Relaxed structures: amorphous Ge38In12Te50

A learned potential made each cell by melting and quenching, and DFT then relaxed it at 0 K.

A cell of the glass, with its volume free (Ge38In12Te50), relaxed in r2SCAN+rVV10:
100
Lattice="14.5703 0 0 0 14.5703 0 0 0 14.5703" pbc="T T T"
Ge 11.154 2.631 0.021
Ge 12.526 11.618 0.031
In 4.244 10.772 0.194
Te 2.154 8.545 0.274
Ge 10.412 8.406 0.546
Ge 11.696 5.033 0.581
Te 14.284 5.471 0.863
Te 0.794 12.558 0.955
Te 13.019 9.063 1.101
Te 7.078 12.465 1.168
Ge 3.51 13.149 1.257
Te 13.304 1.354 1.878
Te 7.855 4.739 1.996
Ge 0.936 3.367 2.228
Te 9.58 1.072 2.261
Te 3.455 5.026 2.383
Te 5.473 1.709 2.458
Ge 10.275 5.757 2.621
Ge 3.04 7.571 2.563
Te 11.629 12.238 2.862
Te 5.502 8.476 2.972
Te 9.627 8.298 3.096
Ge 14.001 13.657 3.197
Ge 6.369 13.805 3.456
Ge 7.835 2.581 3.687
Ge 12.499 9.695 3.703
Te 4.206 12.08 3.655
In 6.144 5.899 3.999
Te 0.781 10.46 4.083
In 9.181 13.567 4.166
Te 1.854 0.96 4.29
Ge 13.546 6.727 4.421
Ge 1.325 7.867 4.366
Te 0.281 4.355 4.729
Ge 4.184 2.019 4.752
Te 10.759 4.942 5.058
Ge 12.561 2.904 5.176
Te 8.088 11.161 5.208
Ge 5.366 9.393 5.635
Ge 2.911 13.454 5.574
Ge 4.876 4.239 5.663
Ge 12.517 14.345 5.664
Te 5.089 0.211 6.407
Te 9.916 0.657 6.437
Te 6.919 7.277 6.546
Te 2.935 8.001 6.519
Te 12.164 11.762 6.617
In 0.628 12.071 6.573
Ge 9.555 7.969 6.718
Te 13.397 7.698 6.939
Ge 3.608 5.541 7.359
Te 14.462 0.284 7.493
Te 6.572 3.233 7.457
Ge 9.614 3.79 7.843
Ge 7.837 11.775 7.756
Te 12.333 3.35 7.914
Te 5.199 11.674 8.06
Te 1.692 4.001 8.278
Ge 8.768 9.602 8.546
Ge 8.869 13.966 8.514
In 13.96 5.608 8.656
Te 1.358 10.531 8.769
Te 9.886 6.282 8.928
Ge 12.049 12.019 9.226
Te 3.317 0.768 9.492
Ge 4.798 5.873 9.55
Te 11.298 9.523 9.597
Ge 5.461 2.315 9.694
Ge 13.121 0.984 9.801
Ge 7.425 0.816 9.988
Ge 10.934 14.1 10.007
In 7.332 6.49 10.135
Ge 14.221 11.677 10.309
In 4.925 10.181 10.393
Te 9.472 2.464 10.463
Te 3.248 7.81 10.48
Te 7.572 9.278 10.91
Ge 2.043 2.725 11.103
Ge 4.201 4.017 11.059
Te 0.322 13.978 11.276
Te 13.768 6.339 11.414
Te 6.849 13.403 11.619
In 4.098 14.151 11.986
Te 3.13 11.51 12.135
Ge 11.435 9.234 12.229
Te 13.961 10.155 12.421
Te 13.05 2.585 12.613
Te 10.9 14.043 12.678
Te 8.333 5.874 12.804
Ge 0.453 4.403 12.874
Ge 9.131 3.339 13.003
In 11.171 6.55 12.955
In 4.166 7.429 13.192
Te 4.786 4.761 13.47
Te 2.866 1.528 13.691
Te 6.958 2.137 13.736
Te 9.93 10.758 13.848
Te 6.307 8.996 13.98
In 0.193 0.466 14.072
In 8.409 14.36 14.162

A cell of the glass, with its volume free (Ge38In12Te50), relaxed in r2SCAN+rVV10:
100
Lattice="14.6369 0 0 0 14.6369 0 0 0 14.6369" pbc="T T T"
Te 6.054 6.591 0.141
Ge 4.441 13.494 0.111
Te 6.33 11.682 0.418
Te 3.906 2.802 0.711
Te 12.432 0.162 0.824
Ge 0.167 12.507 0.9
Ge 8.052 3.847 0.959
Te 7.681 1.043 1.079
Te 10.819 4.23 1.172
Ge 11.99 9.784 1.993
In 9.534 6.807 2.132
Te 2.777 13.096 2.184
In 3.184 10.201 2.399
In 12.695 2.339 2.537
Ge 14.187 6.678 2.51
Te 3.216 5.961 2.574
In 5.656 1.958 3.038
Te 7.307 8.53 3.085
Ge 1.556 8.065 3.182
Te 14.169 11.058 3.198
Ge 14.327 4.328 3.493
Te 12.048 7.642 3.638
Te 10.16 11.052 3.649
Te 7.379 4.072 3.887
In 5.767 6.372 3.874
Ge 12.341 12.922 4.062
Te 14.595 0.365 4.276
Ge 2.076 4.295 4.334
Te 10.566 1.572 4.382
Te 5.198 10.283 4.387
Te 6.315 14.168 4.554
Ge 3.491 2.295 4.724
Ge 10.473 4.27 4.973
Ge 3.845 12.866 5.253
Ge 2.254 0.324 5.602
Te 1.183 8.132 5.791
Te 13.258 4.517 5.932
Te 9.36 7.366 5.942
In 12.819 1.667 6.141
Ge 9.918 9.954 6.075
Ge 2.336 5.864 6.262
Ge 7.823 11.348 6.477
Te 4.87 6.626 6.634
In 13.032 12.245 6.645
Te 5.009 2.854 6.864
Ge 4.138 9.328 6.937
Ge 6.272 0.41 7.047
Te 1.308 11.672 6.986
Te 12.301 9.481 7.23
Te 9.503 4.211 7.515
Ge 11.172 6.346 7.808
Te 4.801 12.983 7.88
Te 1.206 0.756 8.007
Ge 8.565 0.951 8.098
Ge 7.859 7.047 8.212
Te 6.717 9.571 8.248
Te 8.9 12.925 8.503
Te 11.82 1.254 8.721
Te 1.438 5.115 8.663
In 3.058 2.704 8.915
Ge 0.582 9.585 8.856
Ge 11.666 13.236 8.878
Ge 2.24 13.077 9.15
Te 5.899 5.147 9.941
Ge 11.45 9.749 9.912
Te 9.869 7.457 10.011
Te 3.13 9.262 9.986
Te 14.443 11.793 10.217
In 3.457 6.482 10.271
Ge 6.935 11.494 10.455
Ge 7.642 1.257 10.578
Ge 9.999 3.317 10.584
Te 13.43 8.248 11.172
Te 12.311 4.526 11.329
Te 3.268 1.882 11.558
In 11.467 13.333 11.591
Te 6.126 13.963 11.554
Te 13.88 0.627 11.74
Ge 6.108 3.25 11.836
Ge 1.107 3.587 11.866
Te 9.11 11.153 12.013
Te 9.753 1.008 12.266
Ge 14.251 10.389 12.412
In 5.088 10.449 12.462
Ge 7.773 7.064 12.596
Te 8.485 4.431 12.699
Te 2.886 12.608 12.721
Te 2.533 5.751 12.852
Ge 12.464 2.374 13.32
Ge 8.022 13.192 13.454
Ge 4.812 4.611 13.595
In 11.771 6.023 13.681
Te 12.379 11.619 13.781
Ge 5.587 1.108 13.946
Te 9.904 8.068 14.085
Ge 1.435 10.796 14.087
Ge 0.292 0.385 14.25
Te 0.255 3.195 14.429
Te 3.317 8.948 14.447
Te 14.146 7.232 14.626

A cell of the glass, with its volume free (Ge38In12Te50), relaxed in r2SCAN+rVV10:
100
Lattice="14.5055 0 0 0 14.5055 0 0 0 14.5055" pbc="T T T"
Te 11.93 13.858 0.147
Ge 1.639 5.312 0.573
Ge 10.079 1.282 0.929
In 12.727 8.175 1.02
Te 4.594 0.421 1.07
Ge 7.199 4.801 1.108
Ge 1.855 10.73 1.167
Ge 12.699 4.583 1.324
Te 7.424 7.561 1.359
Te 0.702 2.837 1.567
Te 7.57 11.836 1.754
Te 4.592 4.513 1.869
Ge 2.418 13.171 1.978
Te 10.754 6.346 2.212
Te 3.299 8.9 2.535
Ge 10.177 11.062 2.551
Te 13.647 10.26 2.738
In 12.663 14.296 2.853
Te 7.367 1.724 3.027
In 5.235 10.857 3.4
Te 11.73 2.504 3.541
Te 0.291 6.099 3.609
Ge 4.771 2.563 3.782
In 7.609 13.562 4.023
Te 0.753 14.28 4.036
Ge 1.415 2.494 4.129
Ge 12.302 6.934 4.334
Te 9.376 9.11 4.379
Te 10.636 13.108 4.431
In 0.839 8.763 4.463
Te 4.563 13.513 4.605
Te 8.055 5.162 4.688
In 9.258 2.598 4.946
Te 4.6 6.719 5.231
Ge 6.982 9.853 5.171
Ge 13.606 3.251 5.404
Ge 5.659 4.32 5.448
Te 11.711 5.041 6.274
Te 2.512 10.124 6.26
Ge 10.453 10.711 6.515
Te 7.754 11.998 6.507
Ge 6.502 7.923 6.631
Te 12.894 8.878 6.563
Ge 8.741 6.666 6.867
Te 1.043 5.036 7.138
Te 9.102 0.984 7.242
Ge 4.971 14.023 7.211
Te 13.297 1.5 7.465
Te 2.789 1.012 7.56
Ge 6.529 1.387 7.939
Ge 5.843 3.81 7.885
Ge 13.206 6.497 8.089
Ge 3.109 6.628 8.067
Ge 1.052 13.517 8.415
Ge 1.495 10.062 8.65
Te 12.072 12.464 8.566
Te 8.118 4.807 8.734
Ge 13.545 10.334 8.666
Ge 11.028 2.676 8.782
Te 5.302 8.882 8.781
Te 9.274 9.426 8.757
In 5.432 11.829 8.769
Ge 0.405 3.177 8.99
Ge 4.01 4.589 9.434
Ge 11.045 7.506 9.578
Te 1.46 7.792 10.025
Te 2.739 11.935 10.029
Ge 2.696 2.422 10.065
Te 7.691 12.805 10.237
Ge 6.986 0.839 10.307
Ge 7.297 7.438 10.357
Te 13.01 4.372 10.507
Ge 10.622 11.154 10.516
Te 0.102 0.004 10.763
Te 10.918 0.774 10.812
Te 12.641 9.26 10.922
Ge 5.323 5.948 11.192
Ge 8.698 2.396 11.435
Te 4.7 0.466 11.606
Te 9.843 6.222 11.654
Ge 2.924 9.391 11.859
Te 7.19 9.653 12.103
Ge 12.462 2.408 12.262
Te 2.061 3.82 12.659
Ge 13.914 12.493 12.75
Te 6.614 4.294 12.875
Te 3.686 7.002 13.103
In 9.011 12.419 13.148
In 0.323 1.668 13.34
Te 0.689 9.814 13.4
In 9.098 8.15 13.563
Te 8.091 1.005 13.68
Ge 5.917 13.473 13.676
In 4.432 2.673 13.833
Te 13.832 6.187 13.833
Te 1.52 13.71 13.937
Te 11.122 9.973 14.047
Te 10.835 3.52 14.059
Te 4.113 11.281 14.075
In 5.501 8.836 14.259

A cell of the glass, with its volume free (Ge38In12Te50), relaxed in r2SCAN+rVV10:
100
Lattice="14.5911 0 0 0 14.5911 0 0 0 14.5911" pbc="T T T"
Te 13.109 6.451 0.077
In 11.934 13.211 0.129
Te 10.254 3.428 0.264
Ge 5.515 3.055 0.351
Te 7.224 11.206 0.402
Ge 7.748 4.109 0.815
Ge 13.252 2.146 1.061
Ge 4.705 5.147 1.55
Te 14.111 11.779 1.535
Te 5.544 0.788 1.668
Ge 10.97 5.829 1.827
Te 2.091 5.406 2.066
Ge 8.653 0.665 2.174
Te 1.156 1.503 2.248
Ge 7.821 12.819 2.41
In 3.137 13.231 2.362
Te 11.411 -0.001 2.722
Te 9.745 10.902 2.702
Te 6.55 8.592 2.799
Te 2.623 10.007 3.025
Ge 12.254 7.919 3.188
Ge 12.362 10.477 3.178
Te 8.245 4.92 3.284
Te 12.61 4.168 3.445
Ge 5.903 6.107 3.545
Ge 1.918 3.458 3.918
Ge 0.012 14.211 4.046
In 2.151 7.459 4.141
Te 5.746 12.572 4.118
Ge 4.865 10.024 4.359
Te 4.313 2.556 4.662
Ge 8.34 9.503 4.834
Te 8.313 1.46 4.94
In 11.083 2.371 4.962
Te 14.08 7.604 5.169
Te 10.463 7.813 5.15
In 11.318 13.484 5.446
Te 13.099 11.32 5.568
Te 2.24 14.073 5.677
In 5.233 4.969 5.858
Te 13.352 0.933 6.119
Ge 1.003 4.01 6.225
Ge 13.312 5.203 6.308
Ge 7.84 11.726 6.464
Te 2.737 6.107 6.617
Ge 8.96 14.038 6.554
Te 6.963 7.727 6.708
Ge 4.469 9.166 6.76
Ge 9.395 5.359 7.06
Te 1.924 10.604 7.057
In 2.653 1.97 7.344
In 11.561 9.195 7.54
Ge 0.479 12.982 7.495
Te 10.915 3.182 7.837
Te 5.506 11.36 7.867
Te 6.965 4.515 8.137
Te 5.251 0.566 8.181
Ge 9.443 1.025 8.443
Te 9.559 11.057 8.51
In 0.775 8.633 8.621
Te 14.114 6.098 8.965
Ge 7.209 2.046 9.135
In 8.176 8.624 9.077
Te 10.373 6.863 9.189
Te 1.253 0.287 9.422
Te 3.489 3.942 9.352
Te 13.275 10.281 9.635
Ge 0.905 3.852 9.987
Te 11.239 14.411 10.057
Ge 3.675 13.889 10.163
Te 2.829 8.04 10.475
Ge 5.232 10.841 10.614
Te 6.79 13.047 10.902
In 5.225 6.116 11.067
Te 12.47 3.773 11.436
Ge 8.071 5.103 11.431
Te 6.937 8.955 11.514
In 9.483 12.672 11.57
Te 7.326 2.417 11.78
Ge 0.758 7.254 12.102
Ge 12.833 9.125 12.122
Ge 11.267 1.36 12.43
Ge 4.738 3.226 12.386
Te 1.468 11.903 12.391
Te 3.598 0.769 12.512
Ge 10.33 4.847 12.518
Ge 3.386 10.002 12.461
Te 1.598 4.67 12.557
Ge 11.176 7.155 12.863
Te 11.043 10.913 13.152
Te 13.683 0.399 13.339
Ge 5.912 14.246 13.551
Ge 13.856 4.018 13.771
Ge 7.599 5.97 13.829
Ge 14.568 10.232 13.848
Te 9.296 14.276 13.991
Te 5.137 6.956 14.225
Te 1.869 8.38 14.346
Te 4.636 11.959 14.41
Te 9.252 7.853 14.583

A cell of the glass, with its volume free (Ge38In12Te50), relaxed in r2SCAN+rVV10:
100
Lattice="14.5947 0 0 0 14.5947 0 0 0 14.5947" pbc="T T T"
Te 0.389 5.936 0.007
Te 6.985 2.365 0.102
In 11.198 7.847 0.132
Ge 2.758 6.948 0.257
Ge 4.561 5.181 0.421
Te 2.004 10.844 0.758
In 12.649 12.473 0.997
Ge 12.491 0.978 1.113
Te 9.023 9.335 1.133
Te 3.671 0.883 1.212
Ge 9.038 4.14 1.177
Te 6.371 12.008 1.383
Ge 8.194 0.337 1.597
Te 11.507 5.637 1.853
In 3.664 12.815 1.913
Ge 2.604 8.665 2.086
Te 13.281 9.504 2.246
Ge 5.32 3.44 2.297
Te 14.494 2.396 2.365
Te 10.254 2.011 2.45
In 14.286 5.222 2.682
Te 5.083 8.181 2.842
Te 10.207 12.842 2.927
Te 7.375 5.096 3.213
Ge 9.823 10.321 3.417
Ge 5.818 10.621 3.524
Te 14.456 13.53 3.533
Ge 0.773 8.982 3.828
Ge 9.899 6.816 3.855
Te 3.12 4.093 4.242
Ge 11.657 8.895 4.317
Te 6.114 1.266 4.611
Te 3.865 11.935 4.614
Ge 7.853 10.424 4.886
In 12.022 13.124 5.038
Ge 8.229 3.205 5.098
Ge 12.817 2.616 5.157
Te 14.366 6.754 5.184
Ge 0.664 11.172 5.232
Ge 0.106 0.676 5.586
Te 10.82 4.996 5.605
Te 7.645 8.169 6.13
Ge 4.458 2.719 6.206
In 2.348 5.942 6.204
Te 12.651 10.576 6.21
Te 3.846 8.359 6.347
Te 10.973 0.898 6.372
Ge 5.624 13.77 6.424
Te 2.682 0.436 6.482
Te 8.137 12.488 6.504
Te 6.922 4.5 7.139
Ge 1.947 10.078 7.224
Ge 10.092 8.076 7.257
Te 14.215 3.38 7.426
Ge 9.292 5.654 7.725
Te 13.974 13.789 7.801
Ge 12.801 5.49 8.489
Te 3.949 11.228 8.55
Ge 12.528 1.519 8.629
Ge 8.152 2.158 8.633
Te 5.871 0.525 8.922
Te 2.952 5.162 8.857
Ge 1.709 14.451 8.916
Ge 7.372 11.104 8.966
Ge 3.995 8.042 9.078
Te 0.247 9.053 9.137
Te 9.949 10.236 9.164
Te 10.63 4.144 9.431
Te 6.555 7.601 9.542
Te 9.876 0.137 10.081
Ge 2.334 12.392 10.227
Ge 7.517 13.401 10.238
Te 1.086 1.765 10.555
In 1.354 6.775 10.584
Te 7.195 3.577 10.79
Ge 12.222 7.701 10.841
Te 12.786 12.251 10.814
Te 13.589 5.331 11.182
Ge 0.548 10.831 11.262
In 5.421 6.342 11.747
Ge 9.722 9.935 11.831
In 13.864 0.057 11.941
In 5.415 1.475 12.101
Te 7.172 10.533 12.11
Te 9.806 7.269 12.178
Te 3.968 12.655 12.261
Te 3.035 8.177 12.449
Ge 9.815 1.302 12.471
Te 3.769 4.16 12.66
Ge 6.824 13.23 12.728
Ge 8.764 3.573 12.94
Te 12.301 2.159 13.148
Te 13.321 8.924 13.105
Ge 11.685 11.137 13.108
Ge 2.855 0.482 13.21
Te 9.42 13.777 13.968
In 1.139 2.815 14.164
Te 6.734 6.489 14.232
Te 0.597 13.809 14.211
In 5.29 9.504 14.4

A cell of the glass, with its volume free (Ge38In12Te50), relaxed in r2SCAN+rVV10:
100
Lattice="14.5621 0 0 0 14.5621 0 0 0 14.5621" pbc="T T T"
Te 0.512 10.987 0.035
Te 1.791 0.781 0.541
Te 11.076 9.799 0.625
Te 7.568 12.186 0.616
Te 9.097 1.309 0.777
Te 6.245 4.465 1.196
Ge 10.117 12.176 1.645
In 3.445 12.534 1.596
Te 8.207 7.94 1.843
Ge 4.194 9.66 1.79
Te 5.464 0.69 1.944
Ge 13.902 1.368 1.953
Ge 6.684 10.036 1.977
Te 10.519 5.087 2.249
Ge 13.47 5.49 2.246
Te 0.977 7.614 2.163
In 13.456 9.571 2.313
In 3.412 4.799 2.736
Ge 0.903 13.395 2.688
Ge 7.525 2.483 2.769
Ge 3.216 1.891 3.069
Te 4.508 7.593 3.54
Te 0.254 3.475 3.571
Te 11.43 1.368 3.958
In 9.013 13.812 4.033
Te 11.562 8.52 4.327
Te 0.2 11.291 4.267
Ge 9.814 3.642 4.423
Ge 2.006 8.794 4.38
Te 7.287 10.871 4.377
Ge 13.024 6.318 4.607
Ge 4.837 12.235 4.618
Te 2.136 14.541 4.73
Ge 12.614 13.458 5.061
Ge 6.955 1.128 5.224
Te 4.826 2.983 5.194
Te 8.368 6.729 5.36
Ge 5.974 8.589 5.68
Ge 13.363 2.507 5.758
Ge 2.777 4.772 5.946
Te 11.711 4.698 6.242
Te 0.446 7.248 6.206
Te 10.476 12.197 6.22
Ge 13.273 9.446 6.272
Te 3.849 10.451 6.472
Te 5.918 13.698 6.589
Ge 3.758 1.16 7.181
In 7.285 5.005 7.342
Ge 7.427 2.381 7.368
Te 4.632 6.33 7.527
In 0.7 11.375 7.506
Te 13.633 14.065 7.523
Ge 9.292 7.851 7.591
Te 1.667 3.123 7.731
Te 9.86 1.662 7.898
Ge 11.608 8.735 8.017
Te 7.542 9.826 7.951
Ge 11.393 13.142 8.57
Ge 2.566 7.993 8.659
Ge 4.888 11.592 8.764
Te 2.724 13.308 8.846
Te 5.568 1.865 9.213
Te 12.662 6.848 9.441
Ge 11.397 10.762 9.398
Te 8.815 6.1 9.504
In 3.733 4.24 9.701
Ge 8.977 10.718 9.939
Ge 6.39 7.707 9.995
Te 12.548 3.157 10.129
Te 1.59 6.095 10.4
Te 4.01 9.469 10.414
Te 7.975 13.129 10.395
Ge 10.488 1.599 10.469
Te 0.468 9.905 10.774
Ge 10.697 13.678 11.079
Te 2.524 2.017 11.412
In 1.831 12.49 11.411
Ge 12.456 10.128 11.502
Te 13.855 13.719 11.635
Te 5.62 5.454 11.655
Te 8.662 2.995 11.802
Ge 12.032 7.681 11.837
In 14.253 1.908 11.917
Te 7.988 9.231 11.913
In 6.58 11.647 12.505
In 3.289 6.78 12.644
Ge 7.476 0.926 13.144
Ge 1.202 8.77 13.136
Te 4.099 12.919 13.123
Te 10.131 6.466 13.194
Te 13.829 7.042 13.56
Ge 12.612 11.341 13.677
Ge 3.186 2.634 13.837
Te 5.057 8.553 14.095
In 10.457 3.705 14.195
Ge 7.176 6.746 14.223
Ge 5.63 2.318 14.307
Te 13.234 3.008 14.348
Te 11.58 13.609 14.442
Te 2.16 4.917 14.525
